Relaxed structures from a DFT study of the gas-phase silylation Al(CH3)2Cl + Si2H6 → Al(SiH3)(CH3)2 + SiH3Cl

They can include metastable forms and fragments. Learned potentials proposed many of the starting structures.

The products' complex (1 Al, 2 C, 1 Cl, 12 H and 2 Si atoms, singlet), relaxed in ωB97X-D3(BJ):
18
pbc="F F F"
Al -0.367 0.54 0.637
C 0.014 0.915 2.521
H -0.385 1.906 2.802
H 1.095 0.935 2.738
H -0.454 0.179 3.196
C -2.148 -0.065 0.082
H -2.163 -0.535 -0.915
H -2.84 0.796 0.032
H -2.581 -0.781 0.801
Cl 0.782 -1.79 0.609
Si 1.107 1.531 -1.059
H 1.733 2.825 -0.653
H 0.45 1.78 -2.38
H 2.256 0.616 -1.369
Si 0.867 -2.147 -1.451
H 0.107 -1.073 -2.115
H 0.235 -3.468 -1.649
H 2.292 -2.164 -1.828
